Relaxed surfaces of CoAu3Sb8 (R-3)

Miller indices refer to the conventional cell with roughly a = 9.4 Å, c = 11.5 Å. A slab's termination, or an adsorbate's site, needn't be the most stable one. Unless it was free, the lattice is the bulk crystal's, which may come from another functional.

A (10-11) slab (6 Au, 2 Co and 16 Sb atoms), relaxed in RPBE with the first 11 atoms held:
24
Lattice="6.6922 0 0 0.0037 6.6922 0 0 0 26.0785" pbc="T T F"
Sb 2.36 0.761 10.698
Sb 5.919 2.36 10.712
Co 0 0 11.472
Au 3.348 3.346 11.472
Sb 0.777 4.332 12.233
Sb 4.336 5.931 12.246
Sb 0.762 0.773 13.832
Sb 4.18 2.514 13.987
Au 0.004 3.344 14.818
Au 3.352 6.69 14.818
Sb 2.52 4.175 15.649
Sb 4.759 2.39 7.207
Sb 1.353 0.898 7.283
Au 3.812 0.028 8.241
Au 0.451 3.326 8.27
Sb 3.017 4.109 8.776
Sb 6.354 5.928 8.999
Sb 5.939 5.88 15.759
Sb 2.785 0.747 17.54
Sb 6.361 2.362 17.524
Co 0.358 6.624 17.846
Au 3.865 3.337 18.053
Sb 1.382 4.466 18.693
Sb 4.879 5.819 18.903

A (10-11) slab (6 Au, 2 Co and 16 Sb atoms), relaxed in RPBE with the first 12 atoms held:
24
Lattice="6.6922 0 0 0.0037 6.6922 0 0 0 26.0785" pbc="T T F"
Sb 1.353 0.898 6.033
Sb 4.759 2.39 5.957
Au 3.812 0.028 6.991
Au 0.451 3.326 7.02
Sb 3.017 4.109 7.526
Sb 6.354 5.928 7.749
Sb 2.36 0.761 9.448
Sb 5.919 2.36 9.462
Co 0 0 10.222
Au 3.348 3.346 10.222
Sb 0.777 4.332 10.983
Sb 4.336 5.931 10.996
Sb 0.809 0.823 12.517
Sb 4.15 2.58 12.764
Au 6.69 3.333 13.53
Au 3.399 0.062 13.564
Sb 2.43 4.309 14.415
Sb 5.979 5.921 14.462
Sb 6.385 2.379 16.233
Sb 2.825 0.793 16.283
Co 0.397 6.648 16.56
Au 3.901 3.367 16.781
Sb 1.414 4.48 17.408
Sb 4.92 5.845 17.608

A (10-11) slab (6 Au, 2 Co and 16 Sb atoms), relaxed in RPBE with the first 12 atoms held:
24
Lattice="6.6922 0 0 0.0037 6.6922 0 0 0 26.0785" pbc="T T F"
Sb 4.879 5.819 5.926
Sb 1.382 4.466 6.135
Au 3.865 3.337 6.775
Co 0.358 6.624 6.982
Sb 2.785 0.747 7.288
Sb 6.361 2.362 7.304
Sb 5.939 5.88 9.069
Sb 2.52 4.175 9.179
Au 0.004 3.344 10.01
Au 3.352 6.69 10.01
Sb 4.18 2.514 10.841
Sb 0.762 0.773 10.996
Sb 0.671 4.282 12.627
Sb 4.243 5.953 12.613
Au 3.249 3.393 13.33
Co 6.626 6.641 13.291
Sb 5.745 2.249 13.994
Sb 2.217 0.831 14.071
Sb 6.263 5.893 15.778
Sb 2.918 4.124 16.031
Au 3.738 0.028 16.541
Au 0.35 3.304 16.481
Sb 1.273 0.888 17.458
Sb 4.671 2.397 17.562

A (10-11) slab with CO2H added as an adsorbate (6 Au, 1 C, 2 Co, 1 H, 2 O and 16 Sb atoms), relaxed in RPBE with the first 12 atoms held:
28
Lattice="6.6922 0 0 0.0037 6.6922 0 0 0 26.0785" pbc="T T F"
Sb 1.353 0.898 6.033
Sb 4.759 2.39 5.957
Au 3.812 0.028 6.991
Au 0.451 3.326 7.02
Sb 3.017 4.109 7.526
Sb 6.354 5.928 7.749
Sb 2.36 0.761 9.448
Sb 5.919 2.36 9.462
Co 0 0 10.222
Au 3.348 3.346 10.222
Sb 0.777 4.332 10.983
Sb 4.336 5.931 10.996
Sb 0.767 0.745 12.56
Sb 4.142 2.541 12.743
Au 6.676 3.306 13.491
Au 3.426 0.04 13.579
Sb 2.42 4.287 14.322
Sb 5.976 5.869 14.609
Sb 6.389 2.272 16.143
Sb 2.89 0.703 16.308
Au 3.973 3.263 16.811
Co 0.457 6.662 16.867
Sb 1.493 4.354 17.189
Sb 4.868 5.732 17.752
C 0.783 0.399 18.748
O 0.279 1.611 19.212
O 1.38 6.368 19.548
H 0.535 1.659 20.16

A (10-11) slab with CO2H added as an adsorbate (6 Au, 1 C, 2 Co, 1 H, 2 O and 16 Sb atoms), relaxed in RPBE with the first 12 atoms held:
28
Lattice="6.6922 0 0 0.0037 6.6922 0 0 0 26.0785" pbc="T T F"
Sb 1.353 0.898 6.033
Sb 4.759 2.39 5.957
Au 3.812 0.028 6.991
Au 0.451 3.326 7.02
Sb 3.017 4.109 7.526
Sb 6.354 5.928 7.749
Sb 2.36 0.761 9.448
Sb 5.919 2.36 9.462
Co 0 0 10.222
Au 3.348 3.346 10.222
Sb 0.777 4.332 10.983
Sb 4.336 5.931 10.996
Sb 0.794 0.841 12.514
Sb 4.124 2.578 12.763
Au 3.368 0.044 13.581
Au 6.647 3.344 13.551
Sb 2.417 4.267 14.396
Sb 5.99 5.958 14.428
Sb 2.587 0.822 16.274
Sb 6.167 2.408 16.312
Co 0.212 6.676 16.646
Au 3.636 3.359 16.872
Sb 1.157 4.501 17.538
Sb 4.668 5.857 17.539
C 4.305 6.225 19.797
H 6.21 6.362 20.021
O 3.187 6.257 20.246
O 5.403 6.421 20.57

A (10-11) slab with CO2H added as an adsorbate (6 Au, 1 C, 2 Co, 1 H, 2 O and 16 Sb atoms), relaxed in RPBE with the first 12 atoms held:
28
Lattice="6.6922 0 0 0.0037 6.6922 0 0 0 26.0785" pbc="T T F"
Sb 1.353 0.898 6.033
Sb 4.759 2.39 5.957
Au 3.812 0.028 6.991
Au 0.451 3.326 7.02
Sb 3.017 4.109 7.526
Sb 6.354 5.928 7.749
Sb 2.36 0.761 9.448
Sb 5.919 2.36 9.462
Co 0 0 10.222
Au 3.348 3.346 10.222
Sb 0.777 4.332 10.983
Sb 4.336 5.931 10.996
Sb 0.767 0.778 12.55
Sb 4.168 2.52 12.705
Au 3.388 0.034 13.545
Au 6.675 3.325 13.562
Sb 2.481 4.242 14.265
Sb 5.972 5.921 14.566
Sb 2.705 0.727 16.206
Sb 6.143 2.3 16.213
Au 3.717 3.307 16.804
Co 0.241 6.643 16.804
Sb 1.25 4.412 17.251
Sb 4.623 5.782 17.709
O 0.626 0.426 18.797
O 1.188 5.007 19.495
C 0.964 6.256 19.664
H 1.08 6.622 20.703

A (10-11) slab with CO2H added as an adsorbate (6 Au, 1 C, 2 Co, 1 H, 2 O and 16 Sb atoms), relaxed in RPBE with the first 12 atoms held:
28
Lattice="6.6922 0 0 0.0037 6.6922 0 0 0 26.0785" pbc="T T F"
Sb 1.353 0.898 6.033
Sb 4.759 2.39 5.957
Au 3.812 0.028 6.991
Au 0.451 3.326 7.02
Sb 3.017 4.109 7.526
Sb 6.354 5.928 7.749
Sb 2.36 0.761 9.448
Sb 5.919 2.36 9.462
Co 0 0 10.222
Au 3.348 3.346 10.222
Sb 0.777 4.332 10.983
Sb 4.336 5.931 10.996
Sb 0.796 0.861 12.498
Sb 4.126 2.597 12.775
Au 6.66 3.356 13.547
Au 3.387 0.065 13.579
Sb 2.413 4.306 14.414
Sb 6.012 5.97 14.424
Sb 2.647 0.85 16.269
Sb 6.239 2.43 16.292
Co 0.275 0.013 16.63
Au 3.717 3.378 16.833
Sb 1.251 4.536 17.493
Sb 4.753 5.873 17.489
O 4.258 6.375 19.547
O 5.648 4.644 20.014
C 4.9 5.562 20.36
H 4.699 5.785 21.428

A (10-11) slab with CO2H added as an adsorbate (6 Au, 1 C, 2 Co, 1 H, 2 O and 16 Sb atoms), relaxed in RPBE with the first 12 atoms held:
28
Lattice="6.6922 0 0 0.0037 6.6922 0 0 0 26.0785" pbc="T T F"
Sb 4.879 5.819 5.926
Sb 1.382 4.466 6.135
Au 3.865 3.337 6.775
Co 0.358 6.624 6.982
Sb 2.785 0.747 7.288
Sb 6.361 2.362 7.304
Sb 5.939 5.88 9.069
Sb 2.52 4.175 9.179
Au 0.004 3.344 10.01
Au 3.352 6.69 10.01
Sb 4.18 2.514 10.841
Sb 0.762 0.773 10.996
Sb 0.644 4.273 12.627
Sb 4.207 5.952 12.602
Au 3.22 3.396 13.315
Co 6.593 6.642 13.279
Sb 2.213 0.834 14.045
Sb 5.719 2.255 14
Sb 6.172 5.854 15.748
Sb 2.832 4.089 16.048
Au 0.23 3.304 16.554
Au 3.733 6.657 16.66
Sb 1.227 0.859 17.355
Sb 4.558 2.404 17.642
O 0.373 0.073 19.211
O 1.749 1.648 20.08
C 0.93 0.734 20.204
H 0.585 0.384 21.199
